Relaxed structures from a DFT study of SiMe3(NEt2) adsorbed on bare α-MoO3(010)

They can include metastable forms and reference structures, such as a clean host or a free molecule. Learned potentials proposed many of the starting structures, and made any amorphous part.

A slab (C7H19Mo18NO54Si), relaxed in r2SCAN+rVV10 with the first 27 atoms held:
100
Lattice="11.0355 0 0 0 11.7096 0 0 0 27" pbc="T T F"
O 2.753 3.767 5
O 6.432 3.767 5
O 10.111 3.767 5
O 2.753 7.671 5
O 6.432 7.671 5
O 10.111 7.671 5
O 2.753 11.574 5
O 6.432 11.574 5
O 10.111 11.574 5
Mo 2.754 3.602 6.657
Mo 6.432 3.602 6.657
Mo 10.111 3.602 6.657
Mo 2.754 7.505 6.657
Mo 6.432 7.505 6.657
Mo 10.111 7.505 6.657
Mo 2.754 11.409 6.657
Mo 6.432 11.409 6.657
Mo 10.111 11.409 6.657
O 2.754 1.868 6.876
O 6.432 1.868 6.876
O 10.111 1.868 6.876
O 2.754 5.771 6.876
O 6.432 5.771 6.876
O 10.111 5.771 6.876
O 2.754 9.674 6.876
O 6.432 9.674 6.876
O 10.111 9.674 6.876
O 0.913 -0.001 7.202
O 0.915 3.893 7.2
O 4.592 3.896 7.197
O 8.272 3.898 7.196
O 0.914 7.799 7.191
O 4.594 7.8 7.193
O 8.271 7.8 7.196
O 4.593 11.705 7.19
O 8.274 11.704 7.195
O 2.757 0.003 9.009
O 6.431 0.002 9.013
O 10.109 0.003 9.034
O 2.75 3.902 9.041
O 6.433 3.904 9.028
O 10.112 3.906 9.023
O 2.755 7.806 9.023
O 6.433 7.809 9.034
O 10.109 7.806 9.028
O 8.272 2.022 9.334
O 0.917 5.929 9.339
O 0.916 9.821 9.317
O 4.592 9.828 9.342
O 0.911 2.017 9.401
O 4.592 2.02 9.357
O 4.592 5.924 9.355
O 8.271 5.922 9.366
O 8.271 9.831 9.357
Mo 0.918 0.266 9.552
Mo 4.594 0.275 9.561
Mo 8.266 0.281 9.558
Mo 0.912 4.189 9.571
Mo 4.595 4.181 9.573
Mo 8.273 4.178 9.568
Mo 0.915 8.083 9.561
Mo 4.592 8.085 9.569
Mo 8.272 8.086 9.574
O 0.974 0.042 11.208
O 4.598 0.108 11.223
O 8.229 0.141 11.226
O 4.609 4.028 11.235
O 8.284 4 11.23
O 0.887 4.061 11.238
O 0.923 7.946 11.226
O 4.584 7.94 11.232
O 8.283 7.934 11.236
H 2.535 1.902 12.177
H 0.143 2.114 12.633
H 9.667 10.56 12.705
H 2.564 10.441 12.777
H 9.711 1.167 12.866
H 0.113 9.694 13.131
C 2.728 2.037 13.243
C 10.555 1.631 13.388
H 3.812 2.075 13.373
H 2.327 3.012 13.532
C 10.235 10.131 13.531
H 9.43 3.426 13.803
C 2.756 10.699 13.819
H 9.633 9.337 13.976
H 3.84 10.723 13.961
N 0.289 0.599 14.052
Si 2.033 0.651 14.269
C 10.031 2.699 14.352
H 2.359 9.899 14.447
C 10.559 11.197 14.582
H 10.861 3.224 14.829
H 9.625 11.578 15.014
H 9.411 2.255 15.132
H 0.085 10.736 15.401
C 2.388 0.973 16.082
H 3.466 0.962 16.259
H 2.004 1.946 16.393
H 1.94 0.212 16.724

A slab (C7H19Mo18NO54Si), relaxed in r2SCAN+rVV10 with the first 27 atoms held:
100
Lattice="11.0355 0 0 0 11.7096 0 0 0 27" pbc="T T F"
O 2.753 3.767 5
O 6.432 3.767 5
O 10.111 3.767 5
O 2.753 7.671 5
O 6.432 7.671 5
O 10.111 7.671 5
O 2.753 11.574 5
O 6.432 11.574 5
O 10.111 11.574 5
Mo 2.754 3.602 6.657
Mo 6.432 3.602 6.657
Mo 10.111 3.602 6.657
Mo 2.754 7.505 6.657
Mo 6.432 7.505 6.657
Mo 10.111 7.505 6.657
Mo 2.754 11.409 6.657
Mo 6.432 11.409 6.657
Mo 10.111 11.409 6.657
O 2.754 1.868 6.876
O 6.432 1.868 6.876
O 10.111 1.868 6.876
O 2.754 5.771 6.876
O 6.432 5.771 6.876
O 10.111 5.771 6.876
O 2.754 9.674 6.876
O 6.432 9.674 6.876
O 10.111 9.674 6.876
O 0.915 3.895 7.194
O 4.594 3.898 7.196
O 8.271 3.896 7.197
O 0.914 7.8 7.191
O 4.595 7.801 7.2
O 8.269 7.798 7.197
O 0.915 11.703 7.198
O 4.593 11.704 7.196
O 8.272 11.704 7.196
O 2.756 0.001 9.032
O 6.433 0.002 9.019
O 10.112 -0.001 9.034
O 2.754 3.903 9.025
O 6.433 3.904 9.03
O 10.111 3.905 9.033
O 2.75 7.809 9.006
O 6.431 7.81 9.037
O 10.111 7.806 9.02
O 4.593 2.023 9.342
O 0.916 5.924 9.343
O 4.594 9.834 9.349
O 8.271 9.825 9.339
O 0.915 2.019 9.364
O 8.273 2.018 9.363
O 4.593 5.923 9.353
O 8.27 5.926 9.362
O 0.915 9.824 9.355
Mo 4.584 8.089 9.546
Mo 0.916 0.275 9.575
Mo 4.597 0.283 9.562
Mo 8.272 0.274 9.569
Mo 0.916 4.181 9.572
Mo 4.593 4.18 9.567
Mo 8.273 4.18 9.574
Mo 0.913 8.079 9.562
Mo 8.275 8.084 9.564
O 0.921 0.111 11.236
O 4.617 0.132 11.227
O 8.254 0.099 11.23
O 0.926 4.037 11.234
O 4.588 4.017 11.23
O 8.271 4.02 11.235
O 0.92 7.911 11.225
O 4.536 7.919 11.208
O 8.301 7.942 11.23
H 6.241 6.237 12.199
H 3.115 6.337 12.663
H 6.54 8.639 12.715
H 3.389 10.311 12.751
H 5.648 10.136 12.966
H 2.432 8.859 13.078
C 6.361 6.042 13.266
H 6.369 4.957 13.396
C 6.068 9.261 13.476
C 2.896 9.733 13.533
H 7.341 6.417 13.567
C 3.305 6.115 13.714
H 3.277 5.029 13.837
H 7.898 10.302 13.953
H 2.113 10.356 13.969
N 4.993 8.516 14.1
H 2.484 6.535 14.3
Si 4.968 6.766 14.263
C 7.138 9.716 14.472
C 3.896 9.312 14.615
H 7.62 8.853 14.936
H 4.3 10.207 15.104
H 6.705 10.333 15.26
H 3.371 8.739 15.386
C 5.196 6.346 16.076
H 5.134 5.264 16.221
H 6.17 6.68 16.44
H 4.427 6.807 16.699

A slab (C7H19Mo18NO54Si), relaxed in r2SCAN+rVV10 with the first 27 atoms held:
100
Lattice="11.0355 0 0 0 11.7096 0 0 0 27" pbc="T T F"
O 2.753 3.767 5
O 6.432 3.767 5
O 10.111 3.767 5
O 2.753 7.671 5
O 6.432 7.671 5
O 10.111 7.671 5
O 2.753 11.574 5
O 6.432 11.574 5
O 10.111 11.574 5
Mo 2.754 3.602 6.657
Mo 6.432 3.602 6.657
Mo 10.111 3.602 6.657
Mo 2.754 7.505 6.657
Mo 6.432 7.505 6.657
Mo 10.111 7.505 6.657
Mo 2.754 11.409 6.657
Mo 6.432 11.409 6.657
Mo 10.111 11.409 6.657
O 2.754 1.868 6.876
O 6.432 1.868 6.876
O 10.111 1.868 6.876
O 2.754 5.771 6.876
O 6.432 5.771 6.876
O 10.111 5.771 6.876
O 2.754 9.674 6.876
O 6.432 9.674 6.876
O 10.111 9.674 6.876
O 0.915 3.895 7.198
O 4.592 3.896 7.193
O 8.273 3.897 7.194
O 0.915 7.8 7.195
O 4.593 7.803 7.195
O 8.272 7.8 7.194
O 0.915 11.706 7.2
O 4.592 11.704 7.199
O 8.271 11.704 7.192
O 2.753 0.002 9.028
O 6.431 0.001 9.021
O 10.11 0.001 9.024
O 2.754 3.904 9.036
O 6.434 3.904 9.021
O 10.112 3.903 9.03
O 2.753 7.806 9.024
O 6.432 7.808 9.025
O 10.11 7.808 9.029
O 4.592 5.927 9.328
O 0.916 9.825 9.335
O 8.27 9.828 9.347
O 0.916 2.016 9.372
O 4.592 2.026 9.357
O 8.271 2.018 9.351
O 0.915 5.926 9.353
O 8.272 5.926 9.355
O 4.591 9.823 9.36
Mo 0.911 0.272 9.562
Mo 4.594 0.282 9.557
Mo 8.27 0.276 9.568
Mo 0.915 4.183 9.574
Mo 4.597 4.188 9.565
Mo 8.272 4.181 9.568
Mo 0.914 8.084 9.563
Mo 4.593 8.079 9.562
Mo 8.271 8.085 9.569
O 0.902 0.086 11.226
O 4.604 0.116 11.22
O 8.268 0.118 11.231
O 0.907 4.033 11.236
O 8.267 4.019 11.229
O 4.621 4.054 11.228
O 0.917 7.941 11.228
O 4.596 7.904 11.226
O 8.265 7.935 11.232
H 2.607 1.598 12.328
H 4.059 9.723 12.768
H 2.485 10.502 12.783
H 6.139 10.627 12.996
H 4.062 2.268 13.075
C 3.019 2.006 13.253
H 2.339 8.082 13.373
C 3.243 10.042 13.424
H 2.47 2.926 13.477
H 6.157 0.528 13.713
C 6.2 11.171 13.938
H 0.651 11.547 13.977
C 2.646 8.816 14.118
N 3.744 11.033 14.361
H 7.166 10.95 14.395
Si 2.841 0.797 14.665
H 1.774 9.096 14.71
H 3.376 8.346 14.779
C 1.04 0.346 14.861
C 5.068 10.767 14.888
H 0.449 1.256 14.994
H 5.152 9.696 15.106
H 0.874 11.415 15.729
H 5.185 11.295 15.836
H 4.547 1.899 16.11
C 3.513 1.568 16.225
H 2.917 2.451 16.471
H 3.463 0.889 17.079

A slab (C7H19Mo18NO54Si), relaxed in r2SCAN+rVV10 with the first 27 atoms held:
100
Lattice="11.0355 0 0 0 11.7096 0 0 0 27" pbc="T T F"
O 2.753 3.767 5
O 6.432 3.767 5
O 10.111 3.767 5
O 2.753 7.671 5
O 6.432 7.671 5
O 10.111 7.671 5
O 2.753 11.574 5
O 6.432 11.574 5
O 10.111 11.574 5
Mo 2.754 3.602 6.657
Mo 6.432 3.602 6.657
Mo 10.111 3.602 6.657
Mo 2.754 7.505 6.657
Mo 6.432 7.505 6.657
Mo 10.111 7.505 6.657
Mo 2.754 11.409 6.657
Mo 6.432 11.409 6.657
Mo 10.111 11.409 6.657
O 2.754 1.868 6.876
O 6.432 1.868 6.876
O 10.111 1.868 6.876
O 2.754 5.771 6.876
O 6.432 5.771 6.876
O 10.111 5.771 6.876
O 2.754 9.674 6.876
O 6.432 9.674 6.876
O 10.111 9.674 6.876
O 0.915 3.882 7.206
O 4.59 3.888 7.192
O 8.274 3.888 7.191
O 0.915 7.804 7.185
O 4.593 7.795 7.192
O 8.272 7.795 7.192
O 4.585 11.691 7.176
O 8.28 11.69 7.175
O 0.915 0.019 7.283
O 6.433 0.034 9.046
O 2.716 3.906 9.006
O 10.148 3.906 9.003
O 2.741 7.841 9.01
O 6.432 7.828 9.045
O 10.124 7.841 9.01
O 2.742 11.699 8.972
O 10.126 11.7 8.976
O 6.431 3.922 9.056
O 8.298 1.998 9.347
O 0.915 9.832 9.34
Mo 0.917 0.195 9.415
O 4.565 1.996 9.351
O 4.567 5.88 9.399
O 8.296 5.877 9.397
O 0.915 5.956 9.359
O 4.585 9.814 9.384
O 8.282 9.814 9.391
O 0.917 1.934 9.526
Mo 0.913 4.207 9.549
Mo 4.597 0.199 9.577
Mo 8.271 0.199 9.581
Mo 4.588 4.09 9.59
Mo 8.276 4.086 9.59
Mo 4.591 8.016 9.591
Mo 8.274 8.013 9.59
Mo 0.915 8.056 9.562
O 0.908 4.052 11.227
O 0.914 7.964 11.243
O 4.549 0.115 11.254
O 8.323 0.126 11.257
O 4.545 3.943 11.259
O 8.32 3.944 11.26
O 4.562 7.91 11.26
O 8.306 7.902 11.259
O 0.934 11.627 11.274
H 2.05 1.976 11.962
H 10.799 2.005 12.209
H 10.274 9.5 12.427
H 2.414 9.243 12.779
Si 0.935 11.127 12.81
C 2.215 1.845 13.026
H 3.378 10.696 13
H 3.113 1.253 13.19
C 10.401 10.251 13.214
H 9.507 10.872 13.196
C 10.795 1.9 13.294
C 2.451 10.206 13.297
H 2.327 2.823 13.49
H 9.769 3.725 13.519
N 1.034 1.139 13.634
H 9.956 1.257 13.557
H 0.458 3.914 13.728
C 10.655 3.256 13.95
H 10.455 9.707 14.157
H 2.475 9.992 14.368
H 10.511 3.19 15.029
C 1.282 1.078 15.114
H 2.231 0.555 15.241
H 1.435 2.107 15.442
H 0.096 11.064 15.713
H 10.254 0.886 15.773
C 0.19 0.417 15.928
H 0.442 0.52 16.984

A slab (C7H19Mo18NO54Si), relaxed in r2SCAN+rVV10 with the first 27 atoms held:
100
Lattice="11.0355 0 0 0 11.7096 0 0 0 27" pbc="T T F"
O 2.753 3.767 5
O 6.432 3.767 5
O 10.111 3.767 5
O 2.753 7.671 5
O 6.432 7.671 5
O 10.111 7.671 5
O 2.753 11.574 5
O 6.432 11.574 5
O 10.111 11.574 5
Mo 2.754 3.602 6.657
Mo 6.432 3.602 6.657
Mo 10.111 3.602 6.657
Mo 2.754 7.505 6.657
Mo 6.432 7.505 6.657
Mo 10.111 7.505 6.657
Mo 2.754 11.409 6.657
Mo 6.432 11.409 6.657
Mo 10.111 11.409 6.657
O 2.754 1.868 6.876
O 6.432 1.868 6.876
O 10.111 1.868 6.876
O 2.754 5.771 6.876
O 6.432 5.771 6.876
O 10.111 5.771 6.876
O 2.754 9.674 6.876
O 6.432 9.674 6.876
O 10.111 9.674 6.876
O 0.915 3.893 7.201
O 4.592 3.895 7.198
O 8.272 3.897 7.196
O 0.914 7.799 7.191
O 4.594 7.799 7.193
O 8.271 7.799 7.196
O 0.913 11.708 7.203
O 4.593 11.704 7.19
O 8.273 11.703 7.196
O 2.756 0.007 9.007
O 6.431 0.006 9.014
O 10.109 0.006 9.028
O 2.749 3.906 9.039
O 6.434 3.907 9.029
O 10.113 3.909 9.019
O 2.755 7.809 9.022
O 6.434 7.812 9.034
O 10.109 7.809 9.026
O 8.273 2.017 9.338
O 0.916 5.928 9.346
O 0.916 9.819 9.318
O 4.591 9.826 9.346
O 0.911 2.013 9.403
O 4.59 2.015 9.363
O 4.592 5.921 9.36
O 8.271 5.918 9.374
O 8.272 9.829 9.359
Mo 0.918 0.257 9.547
Mo 4.593 0.265 9.563
Mo 8.265 0.271 9.557
Mo 0.912 4.183 9.569
Mo 4.595 4.173 9.575
Mo 8.273 4.17 9.569
Mo 0.915 8.076 9.561
Mo 4.592 8.078 9.571
Mo 8.273 8.079 9.575
O 0.963 0.037 11.21
O 4.592 0.103 11.228
O 8.236 0.135 11.228
O 4.607 4.022 11.238
O 8.291 3.991 11.233
O 0.883 4.052 11.238
O 0.922 7.948 11.229
O 4.582 7.937 11.235
O 8.286 7.934 11.24
H 2.541 1.903 12.119
H 0.126 2.105 12.533
H 9.682 10.56 12.637
H 9.676 1.193 12.822
H 2.556 10.448 12.773
H 0.131 9.714 13.096
C 2.72 2.058 13.184
C 10.54 1.655 13.308
H 3.802 2.103 13.323
H 2.312 3.035 13.45
C 10.242 10.147 13.475
H 9.473 3.479 13.706
C 2.736 10.723 13.813
H 9.642 9.355 13.926
N 0.264 0.626 13.989
H 3.819 10.749 13.963
Si 2.027 0.686 14.22
C 10.066 2.754 14.264
H 2.331 9.936 14.453
C 10.533 11.227 14.523
H 10.917 3.272 14.71
H 9.588 11.614 14.921
H 9.45 2.342 15.065
H 0.05 10.785 15.357
C 2.307 1.045 16.038
H 3.38 1.052 16.247
H 1.903 2.018 16.319
H 1.851 0.288 16.68

A slab (C7H19Mo18NO54Si), relaxed in r2SCAN+rVV10 with the first 27 atoms held:
100
Lattice="11.0355 0 0 0 11.7096 0 0 0 27" pbc="T T F"
O 2.753 3.767 5
O 6.432 3.767 5
O 10.111 3.767 5
O 2.753 7.671 5
O 6.432 7.671 5
O 10.111 7.671 5
O 2.753 11.574 5
O 6.432 11.574 5
O 10.111 11.574 5
Mo 2.754 3.602 6.657
Mo 6.432 3.602 6.657
Mo 10.111 3.602 6.657
Mo 2.754 7.505 6.657
Mo 6.432 7.505 6.657
Mo 10.111 7.505 6.657
Mo 2.754 11.409 6.657
Mo 6.432 11.409 6.657
Mo 10.111 11.409 6.657
O 2.754 1.868 6.876
O 6.432 1.868 6.876
O 10.111 1.868 6.876
O 2.754 5.771 6.876
O 6.432 5.771 6.876
O 10.111 5.771 6.876
O 2.754 9.674 6.876
O 6.432 9.674 6.876
O 10.111 9.674 6.876
O 0.914 3.895 7.194
O 4.594 3.898 7.195
O 8.271 3.896 7.197
O 0.914 7.8 7.191
O 4.595 7.801 7.201
O 8.269 7.798 7.197
O 0.915 11.702 7.198
O 4.593 11.704 7.197
O 8.272 11.704 7.196
O 2.758 0.005 9.029
O 6.431 0.006 9.015
O 10.111 0.002 9.034
O 2.756 3.906 9.024
O 6.432 3.907 9.028
O 10.11 3.908 9.033
O 2.751 7.812 9.001
O 6.43 7.813 9.034
O 10.111 7.81 9.019
O 4.593 2.023 9.347
O 0.917 5.92 9.345
O 8.269 9.821 9.34
O 0.915 2.015 9.368
O 8.272 2.013 9.37
O 4.593 5.921 9.351
O 8.268 5.923 9.367
O 0.917 9.819 9.361
O 4.594 9.829 9.356
Mo 4.584 8.081 9.541
Mo 0.916 0.266 9.576
Mo 4.597 0.278 9.56
Mo 8.271 0.264 9.57
Mo 0.916 4.172 9.573
Mo 4.593 4.174 9.567
Mo 8.272 4.172 9.576
Mo 0.913 8.068 9.562
Mo 8.275 8.075 9.563
O 0.924 0.105 11.24
O 4.62 0.128 11.228
O 8.249 0.089 11.233
O 0.927 4.034 11.237
O 4.589 4.021 11.233
O 8.268 4.016 11.239
O 0.924 7.903 11.227
O 4.532 7.909 11.208
O 8.297 7.942 11.233
H 6.254 6.241 12.161
H 6.54 8.667 12.639
H 3.374 10.283 12.641
H 3.116 6.345 12.657
H 5.646 10.17 12.886
H 2.432 8.832 13.018
C 6.384 6.068 13.231
H 6.406 4.986 13.38
C 6.071 9.298 13.394
C 2.891 9.724 13.442
H 7.361 6.461 13.518
C 3.322 6.141 13.708
H 3.303 5.057 13.846
H 7.899 10.329 13.86
H 2.107 10.353 13.866
N 5.002 8.558 14.032
Si 4.992 6.788 14.221
H 2.51 6.564 14.303
C 7.141 9.753 14.391
C 3.898 9.351 14.535
H 7.622 8.893 14.859
H 4.301 10.265 14.987
H 6.712 10.38 15.173
H 3.39 8.791 15.324
C 5.247 6.453 16.047
H 5.206 5.376 16.229
H 6.219 6.815 16.386
H 4.476 6.921 16.661
